Relaxed structures: Aem2 Bi2TeO5(100) on P-4m2 Ga2AsP(001) [zincblende (100)]

2 cells of Bi2TeO5(100) on 6 of Ga2AsP(001), with [001] along [110]; the film is strained by +1.0% and +0.7% in the plane and −0.8% along its normal. The learned potential PET-MAD placed the film on the substrate, for up to three pairs of terminations. DFT then relaxed up to 6 Å on each side of the interface, with the rest of the substrate held and the rest of the film rigid, and the same atoms of each slab alone.

The interface (24 As, 32 Bi, 48 Ga, 80 O, 24 P and 16 Te atoms), relaxed in r2SCAN+rVV10:
224
Lattice="3.9122 3.9122 0 -11.7367 11.7367 0 0 0 57.6" pbc="T T F"
Ga -1.956 3.915 7.171
Ga -5.868 7.827 7.171
Ga -9.781 11.74 7.171
As 0.32 3.918 7.284
As 3.59 3.916 7.29
As -3.592 7.83 7.284
As -0.322 7.828 7.29
As -7.504 11.743 7.284
As -4.234 11.741 7.29
Ga -0.001 1.961 8.813
Ga -3.913 5.873 8.813
Ga 0.001 5.872 8.816
Ga -7.826 9.785 8.813
Ga -3.911 9.784 8.816
Ga -7.823 13.697 8.816
P -1.954 1.963 10.189
P -5.866 5.875 10.189
P -1.957 5.862 10.19
P -9.778 9.788 10.189
P -5.869 9.774 10.19
P -9.781 13.686 10.19
Ga -1.956 3.912 11.52
Ga 1.956 3.912 11.52
Ga -5.868 7.824 11.52
Ga -1.956 7.824 11.52
Ga -9.781 11.737 11.52
Ga -5.868 11.737 11.52
As 0 0 12.959
As -3.912 3.912 12.959
As 0 3.912 12.959
As -7.824 7.824 12.959
As -3.912 7.825 12.959
As -7.824 11.737 12.959
Ga 0 1.956 14.398
Ga -3.912 5.868 14.398
Ga 0 5.868 14.398
Ga -7.825 9.781 14.398
Ga -3.912 9.781 14.398
Ga -7.824 13.693 14.398
P -1.956 1.956 15.74
P 1.956 1.956 15.74
P -5.868 5.868 15.74
P -1.956 5.868 15.74
P -9.781 9.781 15.74
P -5.868 9.781 15.74
Ga -1.956 3.912 17.081
Ga 1.956 3.912 17.081
Ga -5.868 7.824 17.081
Ga -1.956 7.824 17.081
Ga -9.781 11.737 17.081
Ga -5.868 11.737 17.081
As 0 0 18.521
As -3.912 3.912 18.521
As 0 3.912 18.521
As -7.824 7.824 18.521
As -3.912 7.825 18.521
As -7.824 11.737 18.521
Ga 0 1.956 19.959
Ga -3.912 5.868 19.959
Ga 0 5.868 19.959
Ga -7.825 9.781 19.959
Ga -3.912 9.781 19.959
Ga -7.824 13.693 19.959
P -1.956 1.956 21.301
P 1.956 1.956 21.301
P -5.868 5.868 21.301
P -1.956 5.868 21.301
P -9.781 9.781 21.301
P -5.868 9.781 21.301
Ga -1.969 3.913 22.641
Ga 1.976 3.915 22.632
Ga -1.956 7.825 22.63
Ga -9.773 11.733 22.646
Ga -5.866 7.824 22.653
Ga -5.882 11.731 22.651
As 0.013 3.92 24.039
As -3.93 3.932 24.071
As -3.894 7.824 24.076
As -11.725 11.744 24.086
As -7.833 11.708 24.109
As -3.922 11.694 24.079
Ga 0.009 1.995 25.502
Ga -3.911 5.889 25.534
Ga 0.028 5.863 25.479
Ga -7.854 9.705 25.538
Ga -7.837 13.697 25.527
Ga -3.877 9.751 25.555
P -1.96 2.263 26.849
P -1.95 5.66 26.92
P -5.848 9.485 26.905
P -5.845 6.056 26.966
P -9.799 9.883 26.959
P -9.789 13.586 26.951
Ga -6.232 11.608 27.429
Ga 2.107 4.033 27.468
Ga -1.621 7.803 27.471
O -7.466 11.538 28.921
O -0.557 7.684 29.116
O 2.413 4.305 29.387
Bi -0.094 5.113 29.691
Te -7.743 13.283 29.67
Te -3.854 5.442 29.823
Bi -7.881 9.151 29.768
Te 0.191 1.177 29.941
Te -4.201 9.056 29.876
O -5.876 8.224 30.091
O -4.639 10.847 30.248
O -0.283 2.952 30.364
O -2.159 4.97 30.513
O -6.198 13.219 30.754
O -9.002 12.859 30.985
O -4.664 5.262 31.483
O 0.438 5.732 31.594
O -3.74 8.583 31.627
O -0.023 0.567 31.675
O -7.565 9.85 31.702
Bi -2.065 3.117 32.628
Bi -5.97 11.001 32.651
Bi 2.006 3.297 32.848
Bi -5.807 7.22 32.812
Bi -1.866 7.247 32.787
Bi -9.651 11.097 32.76
O 0.109 7.429 33.824
O -5.663 9.226 33.843
O -7.702 11.395 33.846
O 2.14 5.291 33.864
O -4.038 7.046 34.048
O -2.083 8.999 34.035
O -9.907 12.912 34.035
O -7.95 14.87 34.048
O -1.843 5.488 34.245
O -5.755 13.312 34.245
O 0.282 3.354 34.272
O -3.63 11.178 34.272
Bi 0.042 1.366 35.288
Bi -3.804 5.257 35.301
Bi -3.87 9.191 35.288
Bi -7.716 13.082 35.301
Bi -0.057 5.145 35.43
Bi -7.881 9.057 35.43
O -1.457 3.801 36.416
O -5.37 11.625 36.416
O 1.888 2.116 36.847
O -5.937 6.028 36.847
O -3.022 7.108 36.796
O -10.847 11.02 36.796
O 1.824 4.97 37.395
O -0.273 7.054 37.416
O -6.001 8.882 37.395
O -8.098 10.966 37.416
Bi -1.977 3.269 38.343
Te 2.05 3.314 38.269
Te -5.774 7.226 38.269
Te -1.915 7.295 38.282
Bi -5.889 11.093 38.343
Te -9.739 11.207 38.282
O 0.319 3.196 38.99
O -2.046 5.526 38.974
O -3.593 11.02 38.99
O -5.959 13.35 38.974
O 2.272 5.148 40.529
O -0.094 7.484 40.539
O -5.552 9.06 40.529
O -7.918 11.397 40.539
Te 0.094 1.359 41.243
Bi -0.024 5.23 41.178
Te -3.869 5.339 41.231
Bi -7.848 9.142 41.178
Te -3.818 9.183 41.243
Te -7.781 13.164 41.231
O -0.128 3.019 42.111
O -2.232 5.103 42.105
O -4.041 10.844 42.111
O -6.144 12.928 42.105
O -0.061 0.168 42.671
O -4.981 5.153 42.715
O -3.973 7.992 42.671
O -8.893 12.977 42.715
O 0.494 5.761 43.108
O -7.33 9.673 43.108
Bi -2.012 3.189 44.085
Bi -5.925 11.013 44.085
Bi 2.001 3.318 44.225
Bi -5.823 7.23 44.225
Bi -1.845 7.214 44.212
Bi -9.67 11.126 44.212
O 2.236 5.307 45.243
O -5.589 9.219 45.243
O 0.112 7.446 45.267
O -7.712 11.359 45.267
O -4.038 7.046 45.48
O -2.083 8.999 45.466
O -9.907 12.912 45.466
O -7.95 14.87 45.48
O 0.282 3.354 45.703
O -1.843 5.488 45.677
O -3.63 11.178 45.703
O -5.755 13.312 45.677
Bi 0.054 1.363 46.721
Bi -3.818 5.267 46.73
Bi -3.858 9.187 46.721
Bi -7.73 13.092 46.73
Bi -0.048 5.158 46.849
Bi -7.872 9.07 46.849
O -1.445 3.801 47.859
O -5.357 11.626 47.859
O 1.92 2.167 48.207
O -5.904 6.08 48.207
O -3.009 7.124 48.18
O -10.834 11.036 48.18
O 1.878 4.944 48.818
O -0.256 7.095 48.848
O -5.946 8.856 48.818
O -8.081 11.007 48.848
Te 2.014 3.288 49.699
Te -5.81 7.201 49.699
Te -1.926 7.229 49.7
Te -9.75 11.141 49.7
Bi -1.902 3.322 49.793
Bi -5.814 11.146 49.793
O 0.269 3.078 50.365
O -2.151 5.487 50.369
O -3.643 10.903 50.365
O -6.063 13.311 50.369

The strained slab of Aem2 Bi2TeO5(100) alone (32 Bi, 80 O and 16 Te atoms), relaxed in r2SCAN+rVV10:
128
Lattice="3.9122 3.9122 0 -11.7367 11.7367 0 0 0 34.56" pbc="T T F"
O 2.231 5.051 6.703
O -0.177 7.433 6.696
O -5.593 8.963 6.703
O -8.002 11.345 6.696
Te 0.062 1.322 7.35
Te -3.88 5.259 7.347
Bi 0.058 5.263 7.259
Te -3.85 9.146 7.35
Bi -7.767 9.175 7.259
Te -7.793 13.084 7.347
O -0.043 2.983 8.203
O -2.217 5.134 8.194
O -3.955 10.808 8.203
O -6.13 12.958 8.194
O -0.048 0.226 8.847
O -3.96 8.05 8.847
O -4.964 5.153 8.854
O -8.877 12.978 8.854
O 0.504 5.736 9.19
O -7.32 9.649 9.19
Bi -2.01 3.184 10.191
Bi -5.922 11.009 10.191
Bi 2.006 3.308 10.324
Bi -5.818 7.221 10.324
Bi -1.862 7.203 10.312
Bi -9.686 11.116 10.312
O 2.225 5.306 11.348
O 0.116 7.432 11.35
O -5.6 9.218 11.348
O -7.708 11.345 11.35
O -4.039 7.029 11.573
O -2.084 8.982 11.559
O -9.908 12.894 11.559
O -7.952 14.853 11.573
O 0.281 3.336 11.797
O -1.844 5.47 11.77
O -3.631 11.161 11.797
O -5.756 13.295 11.77
Bi 0.041 1.349 12.812
Bi -3.805 5.24 12.826
Bi -3.871 9.173 12.812
Bi -7.717 13.064 12.826
Bi -0.058 5.127 12.955
Bi -7.883 9.04 12.955
O -1.459 3.783 13.941
O -5.371 11.608 13.941
O -3.024 7.09 14.321
O -10.848 11.003 14.321
O 1.887 2.099 14.372
O -5.938 6.011 14.372
O 1.823 4.953 14.919
O -0.274 7.037 14.941
O -6.002 8.865 14.919
O -8.099 10.949 14.941
Te 2.049 3.296 15.794
Te -5.775 7.208 15.794
Te -1.916 7.278 15.807
Te -9.741 11.19 15.807
Bi -1.978 3.251 15.868
Bi -5.891 11.076 15.868
O 0.318 3.178 16.515
O -2.047 5.508 16.499
O -3.594 11.003 16.515
O -5.96 13.333 16.499
O 2.271 5.13 18.054
O -0.095 7.467 18.064
O -5.553 9.043 18.054
O -7.919 11.379 18.064
Bi -0.025 5.213 18.703
Bi -7.85 9.125 18.703
Te 0.093 1.341 18.768
Te -3.87 5.322 18.756
Te -3.819 9.166 18.768
Te -7.782 13.146 18.756
O -0.13 3.002 19.636
O -2.233 5.086 19.63
O -4.042 10.826 19.636
O -6.145 12.91 19.63
O -0.062 0.15 20.196
O -4.982 5.135 20.239
O -3.974 7.975 20.196
O -8.894 12.96 20.239
O 0.493 5.743 20.633
O -7.331 9.656 20.633
Bi -2.014 3.172 21.61
Bi -5.926 10.996 21.61
Bi 2 3.3 21.75
Bi -5.824 7.213 21.75
Bi -1.847 7.196 21.737
Bi -9.671 11.108 21.737
O 2.235 5.289 22.767
O 0.111 7.429 22.791
O -5.59 9.201 22.767
O -7.714 11.341 22.791
O -4.039 7.029 23.004
O -2.084 8.982 22.991
O -9.908 12.894 22.991
O -7.952 14.853 23.004
O 0.281 3.336 23.228
O -1.844 5.47 23.201
O -3.631 11.161 23.228
O -5.756 13.295 23.201
Bi 0.053 1.345 24.246
Bi -3.859 9.17 24.246
Bi -3.819 5.25 24.255
Bi -7.731 13.074 24.255
Bi -0.049 5.141 24.374
Bi -7.873 9.053 24.374
O -1.446 3.784 25.384
O -5.358 11.608 25.384
O 1.919 2.15 25.732
O -5.906 6.062 25.732
O -3.01 7.106 25.705
O -10.835 11.019 25.705
O 1.877 4.927 26.343
O -5.947 8.839 26.343
O -0.257 7.077 26.373
O -8.082 10.989 26.373
Te 2.013 3.271 27.224
Te -5.812 7.183 27.224
Te -1.927 7.212 27.224
Te -9.751 11.124 27.224
Bi -1.903 3.304 27.317
Bi -5.816 11.129 27.317
O 0.268 3.061 27.889
O -2.152 5.47 27.894
O -3.644 10.885 27.889
O -6.064 13.294 27.894

The interface (24 As, 32 Bi, 48 Ga, 80 O, 24 P and 16 Te atoms), relaxed in r2SCAN+rVV10:
224
Lattice="3.9122 3.9122 0 -11.7367 11.7367 0 0 0 57.6" pbc="T T F"
Ga -0.003 5.868 7.139
Ga -3.915 9.78 7.139
Ga -7.827 13.693 7.139
P -1.734 1.958 7.254
P 1.727 1.96 7.256
P -5.646 5.87 7.254
P -2.185 5.872 7.256
P -9.558 9.783 7.254
P -6.097 9.784 7.256
Ga -1.958 3.914 8.682
Ga 1.952 3.914 8.685
Ga -5.87 7.826 8.682
Ga -1.961 7.826 8.685
Ga -9.782 11.738 8.682
Ga -5.873 11.738 8.685
As -0.003 0.003 10.145
As -3.915 3.915 10.145
As -0.002 3.91 10.146
As -7.828 7.827 10.145
As -3.914 7.822 10.146
As -7.827 11.735 10.146
Ga 0 1.956 11.57
Ga -3.912 5.868 11.57
Ga 0 5.868 11.57
Ga -7.825 9.781 11.57
Ga -3.912 9.781 11.57
Ga -7.824 13.693 11.57
P -1.956 1.956 12.911
P 1.956 1.956 12.911
P -5.868 5.868 12.911
P -1.956 5.868 12.911
P -9.781 9.781 12.911
P -5.868 9.781 12.911
Ga -1.956 3.912 14.253
Ga 1.956 3.912 14.253
Ga -5.868 7.824 14.253
Ga -1.956 7.824 14.253
Ga -9.781 11.737 14.253
Ga -5.868 11.737 14.253
As 0 0 15.692
As -3.912 3.912 15.692
As 0 3.912 15.692
As -7.824 7.824 15.692
As -3.912 7.825 15.692
As -7.824 11.737 15.692
Ga 0 1.956 17.131
Ga -3.912 5.868 17.131
Ga 0 5.868 17.131
Ga -7.825 9.781 17.131
Ga -3.912 9.781 17.131
Ga -7.824 13.693 17.131
P -1.956 1.956 18.472
P 1.956 1.956 18.472
P -5.868 5.868 18.472
P -1.956 5.868 18.472
P -9.781 9.781 18.472
P -5.868 9.781 18.472
Ga -1.956 3.912 19.814
Ga 1.956 3.912 19.814
Ga -5.868 7.824 19.814
Ga -1.956 7.824 19.814
Ga -9.781 11.737 19.814
Ga -5.868 11.737 19.814
As 0 0 21.253
As -3.912 3.912 21.253
As 0 3.912 21.253
As -7.824 7.824 21.253
As -3.912 7.825 21.253
As -7.824 11.737 21.253
Ga 0.018 1.958 22.673
Ga -3.91 5.869 22.674
Ga -0.01 5.87 22.693
Ga -7.833 9.775 22.692
Ga -3.909 9.781 22.704
Ga -7.818 13.689 22.696
P -1.934 1.962 23.995
P 1.956 1.957 24.032
P -5.841 5.866 24.027
P -1.979 5.881 24.023
P -5.884 9.749 24.036
P -5.867 13.668 24.052
Ga -1.923 3.905 25.34
Ga 1.962 3.94 25.352
Ga -5.827 7.799 25.402
Ga -1.96 7.841 25.384
Ga -9.791 11.735 25.377
Ga -5.896 11.679 25.395
As 0.002 4.285 26.818
As 0.005 7.528 26.873
As -3.889 8.101 26.928
As -3.884 11.366 26.858
As -7.847 11.951 26.921
As -7.838 15.425 26.904
Ga 0.172 2.048 27.437
Ga -8.206 9.664 27.399
Ga -3.551 5.843 27.453
O -9.388 9.55 28.947
O -2.514 5.7 29.13
O 0.476 2.332 29.372
Bi -2.027 3.112 29.708
Te -9.677 11.285 29.711
Te -1.883 7.358 29.846
Bi -5.898 11.063 29.788
Te -6.111 7.068 29.913
Te 2.162 3.09 29.953
O -3.881 10.158 30.089
O -6.53 8.856 30.316
O 1.7 4.867 30.385
O -0.187 6.876 30.525
O -8.122 11.229 30.778
O -7.01 14.767 31.036
O -2.691 7.173 31.508
O -1.495 3.732 31.612
O 1.941 2.466 31.681
O -5.679 6.56 31.659
O -5.579 11.763 31.721
Bi -0.09 5.029 32.651
Bi -7.905 9.005 32.68
Bi -3.801 5.246 32.811
Bi -3.83 9.133 32.836
Bi -7.675 13.011 32.784
Bi 0.068 1.295 32.872
O -1.826 5.426 33.85
O 0.204 3.29 33.886
O -3.687 11.138 33.868
O -5.728 13.302 33.875
O -4.021 6.998 34.06
O -2.064 8.957 34.073
O -9.889 12.869 34.073
O -7.933 14.823 34.06
O 2.256 5.265 34.297
O 0.131 7.399 34.27
O -5.568 9.177 34.297
O -7.694 11.311 34.27
Bi 2.016 3.277 35.313
Bi -5.808 7.189 35.313
Bi -1.83 7.168 35.327
Bi -9.654 11.08 35.327
Bi -1.995 3.143 35.455
Bi -5.907 10.968 35.455
O 0.516 5.712 36.441
O -7.308 9.624 36.441
O -4.961 5.106 36.821
O -8.873 12.931 36.821
O -0.05 0.115 36.873
O -3.963 7.939 36.873
O -0.114 2.969 37.42
O -2.211 5.053 37.441
O -4.027 10.793 37.42
O -6.124 12.877 37.441
Te 0.112 1.312 38.295
Te -3.853 5.294 38.308
Te -3.8 9.137 38.295
Te -7.765 13.118 38.308
Bi -0.003 5.18 38.369
Bi -7.828 9.092 38.369
O 2.293 5.107 39.016
O -0.072 7.436 39
O -5.531 9.019 39.016
O -7.897 11.349 39
O 0.334 3.147 40.554
O -2.032 5.483 40.565
O -3.578 10.971 40.554
O -5.944 13.308 40.565
Bi -1.962 3.229 41.204
Bi -5.875 11.053 41.204
Te 2.068 3.27 41.268
Te -5.756 7.182 41.268
Te -1.895 7.25 41.256
Te -9.72 11.162 41.256
O 1.846 4.93 42.136
O -0.257 7.014 42.13
O -5.979 8.842 42.136
O -8.082 10.926 42.13
O 1.913 2.079 42.696
O -5.912 5.991 42.696
O -3.007 7.064 42.74
O -10.831 10.976 42.74
O -1.444 3.759 43.133
O -5.356 11.584 43.133
Bi -0.038 5.1 44.11
Bi -7.863 9.012 44.11
Bi -3.784 5.212 44.237
Bi -7.696 13.037 44.237
Bi 0.063 1.317 44.25
Bi -3.849 9.141 44.25
O 0.297 3.305 45.268
O -1.826 5.445 45.292
O -3.615 11.13 45.268
O -5.738 13.27 45.292
O -4.021 6.998 45.491
O -2.064 8.957 45.505
O -9.889 12.869 45.505
O -7.933 14.823 45.491
O 2.256 5.265 45.728
O 0.131 7.399 45.702
O -5.568 9.177 45.728
O -7.694 11.311 45.702
Bi 2.028 3.273 46.746
Bi -5.796 7.186 46.746
Bi -1.844 7.178 46.755
Bi -9.668 11.09 46.755
Bi -1.986 3.157 46.875
Bi -5.898 10.981 46.875
O 0.529 5.712 47.885
O -7.295 9.624 47.885
O -0.018 0.166 48.232
O -4.947 5.123 48.205
O -3.93 7.99 48.232
O -8.86 12.947 48.205
O -0.06 2.943 48.843
O -3.972 10.767 48.843
O -2.195 5.093 48.873
O -6.107 12.918 48.873
Te 0.076 1.287 49.724
Te -3.864 5.228 49.725
Te -3.836 9.112 49.724
Te -7.776 13.052 49.725
Bi 0.072 5.233 49.818
Bi -7.753 9.145 49.818
O 2.243 4.989 50.39
O -0.177 7.398 50.394
O -5.581 8.901 50.39
O -8.001 11.31 50.394
